Relaxed point defects in TaZr4Ge3 (I4/mcm)

Each is one defect in a periodic cell, named by the atoms that it adds and removes. Nearby atoms may have rearranged, and its site needn't be the most stable one. Unless it was free, the lattice is the bulk crystal's, which may come from another functional.

One Zr vacancy (Ge18Ta6Zr23), relaxed in r2SCAN:
47
Lattice="0 10.6218 0 5.3109 -5.3109 8.0475 21.2437 0 16.0951" pbc="T T T"
Zr 2.331 0.873 2.67
Zr 2.989 6.177 2.668
Ge 5.311 5.317 4.039
Ge 3.624 1.665 5.368
Zr 6.15 2.983 5.366
Zr 4.523 7.665 5.478
Ta 5.306 0.03 6.698
Ge 5.348 5.338 6.741
Zr 8.102 -1.05 8.048
Ge 7.013 1.626 8.048
Zr 9.792 2.332 8.048
Zr 7.64 4.406 8.048
Ge 8.964 6.915 8.048
Ge 10.572 -0.028 9.37
Ta 10.647 5.295 9.385
Zr 9.792 -2.337 10.749
Zr 12.939 -0.868 10.71
Zr 11.457 2.317 10.73
Zr 13.625 4.457 10.714
Ge 12.325 6.967 10.733
Ge 8.947 3.658 10.757
Ta 10.618 -5.281 12.066
Ta 15.929 0.03 12.076
Ge 12.329 3.679 13.324
Ge 14.258 -1.653 13.386
Zr 12.953 0.873 13.425
Ge 17.636 1.657 13.41
Zr 15.102 2.974 13.394
Zr 13.611 6.177 13.427
Zr 16.768 7.628 13.413
Ta 15.958 -0.015 14.758
Ge 15.882 5.283 14.772
Ge 17.632 -1.669 16.095
Zr 18.91 0.839 16.095
Zr 16.782 2.974 16.095
Ge 19.564 3.68 16.095
Zr 18.202 6.186 16.095
Zr 20.414 8.283 16.095
Ge 21.28 0.028 17.402
Ta 21.239 5.341 17.445
Zr 20.456 2.354 18.664
Ge 19.556 -3.646 18.775
Zr 22.083 -2.328 18.776
Ge 22.951 3.679 18.867
Ge 21.244 0.006 20.104
Zr 23.561 -0.868 21.48
Zr 24.247 4.457 21.476

One Ta vacancy (Ge18Ta5Zr24), relaxed in r2SCAN:
47
Lattice="0 10.6218 0 5.3109 -5.3109 8.0475 21.2437 0 16.0951" pbc="T T T"
Zr 2.326 0.85 2.691
Zr 3.008 6.173 2.697
Ta 5.311 0 4.093
Ge 3.661 1.65 5.42
Zr 6.173 2.998 5.359
Zr 4.449 7.624 5.359
Ge 6.961 8.972 5.42
Ge 5.311 5.311 6.71
Ta 5.311 0 6.835
Zr 6.173 -3.008 8.033
Zr 8.319 -0.862 8.033
Zr 9.772 2.326 8.039
Zr 7.637 4.461 8.039
Ge 8.967 6.966 8.033
Ge 6.97 1.659 8.053
Ge 10.622 0 9.389
Ta 10.622 5.311 9.389
Zr 9.772 -2.326 10.738
Zr 12.924 -0.862 10.745
Zr 11.472 2.326 10.738
Ge 8.967 3.656 10.744
Zr 13.607 4.461 10.738
Ge 12.277 6.966 10.744
Ge 10.622 0 12.068
Ge 14.283 -1.65 13.358
Zr 12.935 0.862 13.419
Ge 17.583 1.65 13.358
Zr 15.07 2.998 13.419
Zr 13.619 6.173 13.407
Zr 16.795 7.624 13.419
Ta 15.933 0 14.685
Ge 15.933 5.311 14.757
Ge 17.588 -1.655 16.081
Zr 18.918 0.85 16.087
Zr 16.783 2.985 16.087
Ge 19.584 3.651 16.1
Zr 18.235 6.173 16.08
Zr 20.382 8.319 16.08
Ge 21.244 0 17.436
Ge 19.584 -3.651 18.772
Zr 22.106 -2.303 18.792
Zr 20.382 2.303 18.792
Ge 22.903 3.651 18.772
Ta 21.244 5.311 19.99
Ge 21.244 0 20.115
Zr 23.557 -0.862 21.454
Zr 24.241 4.449 21.466

One Ge vacancy (Ge17Ta6Zr24), relaxed in r2SCAN:
47
Lattice="0 10.6218 0 5.3109 -5.3109 8.0475 21.2437 0 16.0951" pbc="T T T"
Zr 2.32 0.836 2.653
Zr 2.989 6.168 2.692
Ge 5.311 5.311 4.057
Ge 3.643 1.668 5.365
Zr 6.165 2.985 5.374
Zr 4.457 7.636 5.374
Ge 6.979 8.954 5.365
Ta 5.311 0 6.712
Ge 5.311 5.311 6.799
Zr 8.3 -0.857 8.038
Ge 6.981 1.671 8.048
Zr 9.765 2.321 8.038
Ge 8.951 6.981 8.048
Zr 6.147 -2.991 8.077
Zr 7.631 4.475 8.077
Ge 10.622 0 9.389
Ta 10.622 5.311 9.389
Zr 9.765 -2.321 10.739
Zr 12.943 -0.857 10.739
Zr 11.478 2.321 10.739
Ge 8.951 3.641 10.729
Zr 13.613 4.475 10.701
Ge 12.293 6.981 10.729
Ta 10.622 5.311 12.065
Ge 14.265 -1.668 13.413
Zr 12.947 0.854 13.422
Ge 17.601 1.668 13.413
Zr 15.078 2.985 13.403
Zr 13.607 6.165 13.403
Zr 16.787 7.636 13.403
Ge 15.933 5.311 14.72
Ta 15.933 0 14.76
Ge 17.604 -1.67 16.096
Zr 18.924 0.836 16.124
Zr 16.789 2.989 16.086
Ge 19.574 3.64 16.096
Zr 18.254 6.168 16.086
Zr 20.407 8.302 16.124
Ta 21.244 5.311 17.436
Zr 22.08 -2.32 18.748
Zr 20.407 2.32 18.748
Ge 19.574 -3.64 18.777
Ge 22.914 3.64 18.777
Ge 21.244 0 20.026
Ta 21.244 5.311 20.113
Zr 23.569 -0.854 21.451
Zr 24.229 4.457 21.47
